Relaxed crystal structures

Ti4Ge2C3 (P-3m1), relaxed in r2SCAN:
{"group": "P-3m1", "cell": {"a": 3.077, "c": 13.699}, "sites": [["C", "1a", 0, 0, 0], ["Ti", "2d", "1/3", "2/3", 0.0875], ["C", "2d", "2/3", "1/3", 0.185], ["Ti", "2c", 0, 0, 0.2634], ["Ge", "2d", "2/3", "1/3", 0.4214]]}

ScTiN2 (P4/nmm), relaxed in r2SCAN:
{"group": "P4/nmm", "origin": 2, "cell": {"a": 3.087, "c": 17.448}, "sites": [["Sc", "2c", 0.25, 0.25, 0.0649], ["N", "2c", 0.25, 0.25, 0.1977], ["Ti", "2c", 0.25, 0.25, 0.3199], ["N", "2c", 0.25, 0.25, 0.4397], ["Ti", "2c", 0.25, 0.25, 0.5596], ["N", "2c", 0.25, 0.25, 0.6792], ["Sc", "2c", 0.25, 0.25, 0.805], ["N", "2c", 0.25, 0.25, 0.9347]]}

Sc2Ti3CN4 (I4/mmm), relaxed in r2SCAN:
{"group": "I4/mmm", "cell": {"a": 3.078, "c": 21.791}, "sites": [["C", "2a", 0, 0, 0], ["Ti", "2b", 0, 0, 0.5], ["Ti", "4e", 0, 0, 0.0958], ["N", "4e", 0, 0, 0.1969], ["Sc", "4e", 0, 0, 0.3024], ["N", "4e", 0, 0, 0.4028]]}

Sc2Ti3CN4 (Cmcm), relaxed in r2SCAN:
{"group": "Cmcm", "cell": {"a": 4.351, "b": 21.81, "c": 4.353}, "sites": [["Sc", "4c", 0, 0.0517, 0.25], ["C", "4c", 0, 0.1543, 0.25], ["Ti", "4c", 0, 0.2494, 0.25], ["N", "4c", 0, 0.3466, 0.25], ["Sc", "4c", 0, 0.4478, 0.25], ["N", "4c", 0, 0.553, 0.25], ["Ti", "4c", 0, 0.6534, 0.25], ["N", "4c", 0, 0.75, 0.25], ["Ti", "4c", 0, 0.8468, 0.25], ["N", "4c", 0, 0.9462, 0.25]]}

AlTi2N3 (P4/nmm), relaxed in r2SCAN:
{"group": "P4/nmm", "origin": 2, "cell": {"a": 2.953, "c": 12.568}, "sites": [["Al", "2c", 0.25, 0.25, 0.0792], ["N", "2c", 0.25, 0.25, 0.2406], ["Ti", "2c", 0.25, 0.25, 0.4156], ["N", "2c", 0.25, 0.25, 0.5839], ["Ti", "2c", 0.25, 0.25, 0.7494], ["N", "2c", 0.25, 0.25, 0.9218]]}

Ti4ON3 (R-3m), relaxed in r2SCAN:
{"group": "R-3m", "cell": {"a": 2.996, "c": 29.562}, "sites": [["Ti", "6c", 0, 0, 0.1204], ["Ti", "6c", 0, 0, 0.3759], ["N", "3a", 0, 0, 0], ["N", "6c", 0, 0, 0.2504], ["O", "3b", 0, 0, 0.5]]}
